Relaxed crystal structures

CsNa2BO3 (Pmmn), relaxed in PBE:
{"group": "Pmmn", "origin": 2, "cell": {"a": 5.855, "b": 6.326, "c": 5.676}, "sites": [["Cs", "2a", 0.25, 0.25, 0.125], ["Na", "4e", 0.25, 0.5188, 0.6392], ["B", "2b", 0.25, 0.75, 0.2182], ["O", "2b", 0.25, 0.75, 0.9731], ["O", "4f", 0.5446, 0.25, 0.6521]]}

BaH2B2O3 (P31m), relaxed in PBE:
{"group": "P31m", "cell": {"a": 4.588, "c": 4.494}, "sites": [["Ba", "1a", 0, 0, 0], ["B", "2b", "1/3", "2/3", 0.5395], ["H", "2b", "1/3", "2/3", 0.827], ["O", "3c", 0.4007, 0, 0.4374]]}

BaH2B2O5 (Cm), relaxed in PBE:
{"group": "Cm", "cell": {"a": 4.8, "b": 8.352, "c": 5.947, "beta": 109.15}, "sites": [["Ba", "2a", 0, 0, 0], ["B", "4b", 0.1322, 0.3317, 0.3238], ["O", "2a", 0.5979, 0, 0.2342], ["O", "4b", 0.8426, 0.2489, 0.2223], ["O", "4b", 0.2367, 0.3195, 0.5895], ["H", "4b", 0.0653, 0.2724, 0.6246]]}
